Relaxed structures from a DFT study of these cases:
- a single Ir adatom on bare AlN(10-10)
- a 2-atom Ir cluster on bare AlN(10-10)
- a 3-atom Ir cluster on bare AlN(10-10)
- a 4-atom Ir cluster on bare AlN(10-10)
- a 5-atom Ir cluster on bare AlN(10-10)
- a 6-atom Ir cluster on bare AlN(10-10)

They can include metastable forms and reference structures, such as a clean host or a free molecule. Learned potentials proposed many of the starting structures, and made any amorphous part.

A slab (Al48Ir6N48, net moment 4 μB), relaxed in PBEsol with the first 48 atoms held:
102
Lattice="10.556 0 0 -4.6852 8.7729 0 0 0 27.4" pbc="T T F"
N 8.3 0.931 2
N 0.482 2.393 2
N 3.22 3.856 2
N 5.958 5.318 2
N -1.861 6.78 2
N 0.877 8.242 2
Al 1.306 0.851 2.201
Al 4.044 2.313 2.201
Al 6.782 3.775 2.201
Al -1.037 5.237 2.201
Al 1.701 6.699 2.201
Al 4.439 8.161 2.201
Al 6.656 0.716 2.763
N 3.024 0.928 2.84
Al -1.162 2.178 2.763
N 5.762 2.39 2.84
Al 1.576 3.64 2.763
N -2.057 3.853 2.84
Al 4.313 5.102 2.763
N 0.681 5.315 2.84
Al -3.505 6.564 2.763
N 3.419 6.777 2.84
Al -0.767 8.026 2.763
N -4.399 8.239 2.84
N 6.92 0.221 4.64
N -0.898 1.683 4.64
N 1.84 3.146 4.64
N 4.577 4.608 4.64
N -3.241 6.07 4.64
N -0.503 7.532 4.64
Al -0.01 0.019 4.68
Al 2.728 1.482 4.68
Al 5.466 2.944 4.68
Al -2.352 4.406 4.68
Al 0.386 5.868 4.68
Al 3.124 7.33 4.68
Al 5.277 0.003 5.512
N 1.644 0.218 5.535
Al 8.015 1.465 5.512
N 4.381 1.681 5.535
Al 0.197 2.927 5.512
N 7.119 3.143 5.535
Al 2.935 4.389 5.512
N -0.699 4.605 5.535
Al 5.672 5.852 5.512
N 2.039 6.067 5.535
Al -2.146 7.314 5.512
N 4.776 7.529 5.535
Al 1.366 0.747 7.332
N 8.261 0.934 7.337
N 0.474 2.424 7.332
Al 6.835 3.657 7.347
N 3.234 3.897 7.347
N 5.939 5.33 7.308
N -1.867 6.798 7.283
Al 4.473 8.032 7.348
N 0.871 8.257 7.313
Al 4.114 2.207 7.357
Al -0.966 5.132 7.354
Al 1.774 6.584 7.375
N 2.99 0.976 8.223
Al 9.367 2.193 8.162
Al 1.587 3.668 8.199
N 8.496 3.855 8.22
Al -3.52 6.6 8.15
Al -0.803 8.076 8.158
N 6.13 8.269 8.178
Al 6.611 0.712 8.251
N 5.758 2.415 8.266
Al 4.339 5.143 8.265
N 0.686 5.327 8.276
N 3.41 6.801 8.325
N -3.219 6.056 9.873
N -0.53 7.54 9.892
N 9.654 1.64 10.001
Al 8.181 4.402 10.027
Al 5.863 8.722 9.988
N 6.906 0.146 10.093
Al 2.795 1.422 10.101
Al 5.43 2.884 10.124
N 1.883 3.127 10.053
N 4.633 4.63 10.11
Al 0.396 5.909 10.107
Al 3.212 7.298 10.225
Al 7.965 1.484 10.698
Al 0.177 2.955 10.672
Al 2.935 4.467 10.766
Al -2.118 7.268 10.82
N 1.601 0.221 10.85
N 4.391 1.637 10.926
N 7.133 3.063 10.929
N -0.679 4.527 10.868
Al 5.84 5.912 11.029
N 4.895 7.538 11.019
Al 0.472 8.752 10.969
N 2.073 6.038 11.092
Ir 7.073 4.319 12.546
Ir -1.385 5.557 12.544
Ir 0.727 6.877 12.541
Ir -3.676 7.967 12.52
Ir -1.321 7.788 13.616
Ir -3.293 6.218 14.105

A slab (Al48Ir6N48, net moment 4 μB), relaxed in rev-vdW-DF2 with the first 48 atoms held:
102
Lattice="10.556 0 0 -4.6852 8.7729 0 0 0 27.4" pbc="T T F"
N 8.3 0.931 2
N 0.482 2.393 2
N 3.22 3.856 2
N 5.958 5.318 2
N -1.861 6.78 2
N 0.877 8.242 2
Al 1.306 0.851 2.201
Al 4.044 2.313 2.201
Al 6.782 3.775 2.201
Al -1.037 5.237 2.201
Al 1.701 6.699 2.201
Al 4.439 8.161 2.201
Al 6.656 0.716 2.763
N 3.024 0.928 2.84
Al -1.162 2.178 2.763
N 5.762 2.39 2.84
Al 1.576 3.64 2.763
N -2.057 3.853 2.84
Al 4.313 5.102 2.763
N 0.681 5.315 2.84
Al -3.505 6.564 2.763
N 3.419 6.777 2.84
Al -0.767 8.026 2.763
N -4.399 8.239 2.84
N 6.92 0.221 4.64
N -0.898 1.683 4.64
N 1.84 3.146 4.64
N 4.577 4.608 4.64
N -3.241 6.07 4.64
N -0.503 7.532 4.64
Al -0.01 0.019 4.68
Al 2.728 1.482 4.68
Al 5.466 2.944 4.68
Al -2.352 4.406 4.68
Al 0.386 5.868 4.68
Al 3.124 7.33 4.68
Al 5.277 0.003 5.512
N 1.644 0.218 5.535
Al 8.015 1.465 5.512
N 4.381 1.681 5.535
Al 0.197 2.927 5.512
N 7.119 3.143 5.535
Al 2.935 4.389 5.512
N -0.699 4.605 5.535
Al 5.672 5.852 5.512
N 2.039 6.067 5.535
Al -2.146 7.314 5.512
N 4.776 7.529 5.535
Al 1.366 0.744 7.345
N 8.268 0.939 7.342
N 0.47 2.422 7.338
N 3.229 3.889 7.347
N 5.943 5.334 7.316
N -1.869 6.8 7.297
N 0.867 8.26 7.321
Al 4.115 2.203 7.364
Al 6.838 3.658 7.355
Al -0.973 5.129 7.356
Al 1.769 6.585 7.366
Al 4.484 8.036 7.359
N 2.993 0.973 8.241
Al 9.371 2.19 8.19
Al 1.582 3.664 8.205
N 8.494 3.858 8.245
Al -3.524 6.607 8.174
Al -0.799 8.073 8.182
N -4.421 8.279 8.218
Al 6.616 0.718 8.254
N 5.761 2.415 8.275
Al 4.333 5.139 8.259
N 0.681 5.327 8.268
N 3.401 6.795 8.297
N -3.231 6.066 9.913
N -0.523 7.534 9.931
N 9.659 1.643 10.045
N 6.908 0.164 10.094
Al 2.797 1.426 10.121
Al 5.446 2.877 10.143
N 1.874 3.122 10.064
Al 8.181 4.406 10.059
N 4.631 4.604 10.1
Al 0.397 5.896 10.09
Al 5.866 8.708 10.068
Al 3.199 7.299 10.181
Al 0.176 2.963 10.721
Al 7.966 1.488 10.752
Al 2.945 4.446 10.774
Al -2.127 7.26 10.842
N 1.622 0.229 10.916
N 4.398 1.634 10.944
N -0.676 4.549 10.895
N 7.137 3.085 10.984
Al 5.78 5.908 11.012
N 2.078 6.022 11.04
N 4.843 7.497 10.97
Al 0.493 8.754 10.994
Ir 7.079 4.426 12.597
Ir -1.315 5.585 12.629
Ir 0.862 6.874 12.581
Ir -3.261 8.153 12.788
Ir -1.031 7.77 13.827
Ir -3.154 6.246 14.274
